Relaxed surfaces of SrCeGd11Cu3O24 (P1)

Miller indices refer to the conventional cell with roughly a = 7.0 Å, b = 7.3 Å, c = 11.1 Å, alpha = 91.1°, beta = 90.1°, gamma = 102.7°. A slab's termination, or an adsorbate's site, needn't be the most stable one. Unless it was free, the lattice is the bulk crystal's, which may come from another functional.

A (01-1) slab (2 Ce, 6 Cu, 22 Gd, 48 O and 2 Sr atoms, net moment 14 μB), relaxed in r2SCAN with the first 37 atoms held:
80
Lattice="7.0038 0 0 1.6546 13.1001 0 0 0 26.7961" pbc="T T F"
O 2.988 5.056 11.059
O 3.601 11.601 11.071
O 5.178 1.39 11.442
O 5.489 7.932 11.4
Gd 1.352 6.36 11.541
Gd 0.352 0.068 11.636
Ce 3.603 9.34 11.785
Gd 2.707 2.877 11.892
Cu 6.119 2.965 11.875
Gd 5.635 12.419 12.107
Gd 4.866 5.863 12.155
O 7.024 4.56 12.277
O 7.748 11.555 12.43
Sr 7.177 9.238 12.545
O 2.326 0.754 12.611
O 3.132 7.208 12.768
O 4.69 3.6 12.855
O 5.171 10.392 12.964
O 7.458 7.004 13.832
O 2.641 9.778 13.951
O 6.838 0.56 14.088
O 2.115 3.195 14.111
O 5.99 12.688 14.517
Gd 7.43 4.64 14.632
O 5.28 5.925 14.558
Gd 8.186 11.483 14.699
Gd 2.022 0.976 14.864
Cu 5.317 1.165 14.93
Cu 6.043 7.584 14.907
Gd 2.463 7.688 14.899
Gd 4.743 10.517 15.136
Gd 4.001 4.011 15.162
O 6.926 9.246 15.212
O 6.161 2.758 15.366
O 2.339 5.522 15.543
O 3.158 11.953 15.664
O 4.559 8.281 15.788
O 2.087 10.679 8.025
O 2.784 0.559 8.137
O 1.403 4.181 8.157
O 3.688 6.953 8.231
O 5.971 3.185 8.58
Gd 1.19 2.049 8.742
Gd 2.064 8.495 8.674
O 6.924 9.617 8.754
Gd 3.514 4.822 8.877
Cu 6.887 4.818 8.937
Cu 7.66 11.326 8.937
Gd 3.932 11.623 8.904
Gd 4.739 1.235 9.109
Gd 5.577 7.813 9.169
O 8.59 13.022 9.237
O 7.702 6.49 9.28
O 3.984 9.366 9.556
O 3.152 2.66 9.705
O 6.159 12.084 9.774
O 5.459 5.49 9.876
O 1.748 8.499 10.877
O 0.599 2.314 10.983
O 3.862 1.81 15.871
O 7.069 4.865 16.965
O 7.637 11.704 17.006
O 1.334 1.287 17.059
O 1.93 7.806 17.089
O 4.048 4.144 17.518
O 5.183 10.809 17.471
Gd 6.728 2.613 17.563
Gd 7.392 9.393 17.63
Ce 2.099 5.456 17.802
Gd 2.892 12.102 17.858
Cu 6.164 12.395 17.895
Gd 3.193 2.029 18.103
Gd 3.875 8.614 18.127
O 5.343 0.959 18.235
O 6.008 8.033 18.603
O 2.339 10.115 18.611
Sr 5.596 5.747 18.741
O 1.519 3.509 18.774
O 4.715 13.008 18.82
O 3.435 6.585 19.012

A (01-1) slab (2 Ce, 6 Cu, 22 Gd, 48 O and 2 Sr atoms, net moment 14 μB), relaxed in r2SCAN with the first 35 atoms held:
80
Lattice="7.0038 0 0 1.6546 13.1001 0 0 0 26.6616" pbc="T T F"
O 6.838 0.56 11.021
O 2.115 3.195 11.044
O 5.99 12.688 11.45
O 5.28 5.925 11.491
Gd 7.43 4.64 11.565
Gd 8.186 11.483 11.633
Gd 2.022 0.976 11.797
Cu 6.043 7.584 11.84
Gd 2.463 7.688 11.832
Cu 5.317 1.165 11.863
Gd 4.001 4.011 12.095
O 6.926 9.246 12.146
Gd 4.743 10.517 12.069
O 6.161 2.758 12.3
O 2.339 5.522 12.476
O 3.158 11.953 12.598
O 4.559 8.281 12.721
O 3.893 1.787 12.829
O 7.114 4.755 13.832
O 7.618 11.65 13.918
O 1.377 1.279 14.035
O 1.99 7.824 14.046
O 3.879 4.155 14.375
O 5.222 10.714 14.417
Gd 6.745 2.583 14.517
Gd 7.4 9.392 14.611
Ce 1.993 5.563 14.76
Cu 6.164 12.288 14.85
Gd 2.752 12.2 14.868
Gd 3.256 2.086 15.131
Gd 4.025 8.642 15.082
O 5.414 0.783 15.253
O 6.138 7.778 15.405
Sr 5.567 5.461 15.521
O 2.37 10.078 15.587
O 1.888 8.433 7.818
O 3.106 4.959 8.009
O 3.679 11.569 8.041
O 0.64 2.312 8.116
O 5.273 8.002 8.365
O 5.17 1.387 8.546
Gd 1.56 6.327 8.459
Gd 0.411 0.126 8.658
Ce 3.59 9.434 8.7
Gd 2.776 2.876 8.878
Cu 6.136 2.974 8.884
O 6.981 4.669 9.136
Gd 4.875 5.917 9.141
Gd 5.641 12.466 9.079
Sr 7.144 9.192 9.343
O 7.742 11.556 9.295
O 2.354 0.747 9.612
O 3.088 7.033 9.819
O 4.708 3.629 9.879
O 5.212 10.424 9.936
O 7.449 7.014 10.765
O 2.654 9.783 10.882
O 1.523 3.389 15.79
O 4.706 12.945 15.812
O 3.525 6.638 15.93
O 5.867 3.241 16.789
O 1.01 5.95 16.917
O 2.126 12.488 17.028
O 6.901 9.92 17.12
Gd 5.798 0.803 17.559
O 3.696 2.131 17.573
Gd 6.585 7.695 17.635
O 4.436 8.925 17.575
Gd 0.927 3.741 17.847
Cu 4.423 3.844 17.831
Gd 2.138 10.227 17.799
Cu 5.377 10.583 17.947
O 5.21 5.574 18.036
Gd 3.026 6.649 18.047
Gd 2.333 0.207 18.055
O 6.143 12.247 18.263
O 0.638 1.671 18.544
O 2.912 4.486 18.629
O 1.535 8.194 18.576
O 3.889 11.207 18.807

A (101) slab (2 Ce, 6 Cu, 22 Gd, 48 O and 2 Sr atoms, net moment 14.1 μB), relaxed in r2SCAN with the first 33 atoms held:
80
Lattice="7.3053 0 0 1.3764 13.0847 0 0 0 26.8683" pbc="T T F"
O 0.489 2 11.29
O 5.895 7.602 11.509
Gd 7.712 6.178 11.635
O 7.414 11.716 11.746
Gd 4.125 6.325 11.768
O 2.266 8.018 11.754
Cu 3.067 9.734 11.97
Gd 2.366 3.122 12.15
Gd 5.575 12.999 12.203
Gd 5.958 3.095 12.262
Sr 7.314 9.357 12.29
O 3.804 11.411 12.288
Gd 1.94 12.984 12.271
O 0.527 4.32 12.897
O 4.142 4.321 12.908
O 5.98 1.03 13.242
O 2.351 1.095 13.279
O 2.166 9.977 13.59
O 7.653 6.959 13.867
O 4.117 6.845 14.014
O 5.941 9.951 14.163
Gd 2.252 7.906 14.749
O 5.916 12.598 14.653
Gd 4.056 11.108 14.763
O 2.239 12.662 14.757
Cu 5.188 1.237 14.879
Cu 1.554 1.315 14.929
O 5.879 3.007 14.979
Gd 7.712 11.195 14.963
O 2.218 3.074 15.064
Gd 4.102 4.689 15.125
Gd 7.788 4.738 15.06
Ce 5.876 7.94 15.167
O 2.456 0.68 8.128
O 6.135 0.487 8.314
O 5.685 10.344 8.341
O 2.01 10.354 8.267
O 6.162 3.269 8.764
O 2.521 3.351 8.947
Gd 3.84 11.58 8.898
Gd 0.633 1.594 9.039
Gd 4.283 1.615 8.974
Cu 6.586 4.919 9.154
Cu 2.998 5.021 9.218
O 7.341 6.584 9.194
O 3.745 6.711 9.231
Ce 7.474 11.522 9.238
Gd 2.069 8.433 9.288
Gd 5.666 8.326 9.356
O 7.527 9.331 9.983
O 2.121 12.595 10.029
O 5.555 12.631 9.964
O 3.818 9.547 10.304
O 5.928 4.924 10.825
O 2.303 5.125 10.871
O 4.179 2.022 11.204
O 5.953 5.76 15.835
O 3.904 9.05 15.782
O 7.89 9.052 15.842
O 2.257 5.871 15.913
O 4.424 1.361 16.534
O 0.797 1.469 16.571
O 4.034 11.573 16.979
O 7.632 11.577 17.053
Gd 6.211 2.51 17.356
Gd 2.609 2.618 17.479
O 5.843 8.041 17.506
O 4.404 4.003 17.563
O 0.669 4.364 17.647
Cu 1.656 6.011 17.667
Gd 4.023 9.542 18.018
Gd 7.658 9.512 18.071
Gd 2.197 12.63 18.06
Gd 5.806 12.617 18.114
Sr 5.816 5.823 18.194
O 2.122 7.62 18.206
O 2.628 0.85 18.707
O 6.286 0.828 18.68
O 2.191 10.515 18.868
O 5.82 10.508 18.929

A (100) slab (2 Ce, 6 Cu, 22 Gd, 48 O and 2 Sr atoms, net moment 13.9 μB), relaxed in r2SCAN with the first 36 atoms held:
80
Lattice="7.3053 0 0 -0.1675 11.1087 0 0 0 29.2801" pbc="T T F"
O 6.25 4.228 12.001
O 2.556 1.456 12.131
Gd 0.822 5.634 12.149
Ce 4.5 0.21 12.206
O 6.519 1.497 12.19
O 6.288 7.046 12.16
O 2.598 7.052 12.169
Gd 4.414 5.67 12.258
Gd 6.244 8.532 13.786
O 4.418 9.789 13.822
Gd 2.655 2.926 13.868
Gd 6.325 2.948 13.934
Gd 2.558 8.524 13.868
O 0.674 10.081 14.002
O 4.493 1.593 14.149
O 4.436 4.42 14.172
O 0.807 4.495 14.169
O 4.335 7.013 14.621
O 0.674 7.114 14.659
O 0.884 1.617 14.77
Cu 0.147 0.02 15.374
Cu 0.01 5.543 15.462
Cu 3.644 5.451 15.461
Sr 4.226 10.974 15.844
O 2.807 9.069 16.095
O 6.483 9.552 16.086
O 2.996 3.863 16.167
O 6.624 3.972 16.222
O 6.551 1.072 16.629
O 6.554 6.568 16.789
O 2.926 6.399 16.865
Gd 4.625 7.92 16.945
Gd 1.136 2.65 17.039
Gd 1.037 8.115 16.982
O 3.021 1.35 17.132
Gd 4.791 2.828 17.164
O 2.573 1.11 8.083
Sr 4.727 0.166 8.219
O 6.24 6.638 8.215
Cu 1.327 11.092 8.848
Cu 0.187 5.528 8.903
Cu 5.045 5.463 8.865
O 4.506 3.844 9.319
O 4.342 9.298 9.259
O 0.829 3.99 9.502
O 0.712 9.555 9.486
O 0.683 1.195 9.854
O 0.859 6.795 10.007
Gd 2.674 2.697 10.129
O 4.323 6.598 10.081
Gd 6.167 8.204 10.128
O 4.6 1.308 10.222
Gd 2.625 8.244 10.202
Gd 6.325 2.791 10.361
O 2.585 9.787 11.824
O 6.113 9.791 11.768
O 2.648 4.175 11.905
Gd 0.68 11.064 11.891
O 4.526 9.787 18.471
O 1.078 9.78 18.606
O 1.048 4.191 18.714
Gd 6.467 11.034 18.659
O 4.739 4.238 18.781
Gd 2.854 5.539 18.945
O 0.959 1.459 19.012
O 4.635 7.033 19.014
O 5.008 1.502 19.079
O 1.153 7.059 19.059
Ce 2.958 0.229 19.192
Gd 6.56 5.651 19.258
Gd 4.759 8.641 20.504
Gd 1.181 3.03 20.623
Gd 0.89 8.652 20.569
Gd 4.626 3.057 20.692
O 6.451 9.987 20.658
O 2.926 1.532 20.884
O 2.883 4.395 20.894
O 2.834 9.579 20.885
O 6.57 4.065 20.99
O 6.492 7.206 21.039

A (10-1) slab (2 Ce, 6 Cu, 22 Gd, 48 O and 2 Sr atoms, net moment 16 μB), relaxed in r2SCAN with the first 34 atoms held:
80
Lattice="7.3053 0 0 -1.7115 12.9975 0 0 0 27.0842" pbc="T T F"
O 0.527 7.783 11.345
O 4.142 7.793 11.349
Gd 0.483 9.901 11.947
Cu 1.523 12.945 11.933
Gd 4.224 3.06 11.967
Gd 0.574 3.278 11.98
Gd 4.102 9.937 12.02
Gd 2.366 6.575 12.077
Gd 5.958 6.663 12.151
Sr 0.176 0.063 12.414
O 2.334 1.502 12.448
O 6.109 2.003 12.729
O 4.168 5.235 12.656
O 0.489 5.302 12.69
O 2.218 9.154 13.435
O 0.722 11.978 13.367
O 5.879 9.048 13.456
O 4.351 11.571 13.629
O 4.1 3.012 14.258
O 0.757 3.077 14.286
O 5.98 6.606 14.436
O 2.351 6.668 14.395
Gd 2.419 1.603 14.818
Cu 1.554 8.24 14.944
Gd 2.581 11.226 14.885
Ce 6.043 1.991 14.977
Gd 0.564 5.229 15.007
Gd 4.199 5.175 14.963
Cu 5.188 8.16 14.991
Gd -1.137 11.041 14.956
O 0.516 0.389 15.266
O 4.284 0.468 15.434
O 0.792 9.809 15.534
O 4.469 9.705 15.687
O 6.053 8.964 8.168
O 0.153 3.168 8.332
O 0.306 12.562 8.509
O 4.292 12.577 8.529
O 3.843 3.094 8.61
Ce -1.346 11.096 8.929
Gd 2 1.813 9.109
Cu 3.047 4.689 9.129
O 2.467 6.533 9.098
Gd 0.507 7.833 9.109
Gd 4.35 7.819 9.122
Gd 5.849 1.833 9.153
Cu -0.608 4.642 9.163
Gd 2.324 11.66 9.261
O 6.117 6.403 9.548
O 0.775 9.973 9.633
O 3.88 9.958 9.56
O 0.32 1.363 10.404
O 3.926 0.854 10.455
O 5.99 3.739 10.665
O 2.353 3.903 10.707
O -1.358 10.956 11.155
O 2.318 11.378 11.462
O 6.045 4.226 15.972
O 2.468 4.646 16.39
O 4.519 7.186 16.398
O 0.91 7.359 16.431
O 2.624 11.176 17.067
O -0.93 11.264 17.139
O 5.975 1.644 17.212
O 2.421 1.987 17.25
Cu 1.705 3.648 17.698
Gd 6.302 6.831 17.742
Gd 4.289 0.206 17.768
Gd 0.481 0.367 17.837
Gd 0.856 9.89 17.838
Gd 2.767 6.613 17.875
Gd 4.444 10.119 18.038
O 0.771 5.16 18.265
Sr 5.98 3.684 18.394
O 2.681 8.717 18.53
O -1.018 8.793 18.52
O 4.655 5.692 18.633
O 0.609 12.181 18.718
O 4.359 12.328 18.774
O 0.964 2.535 18.884
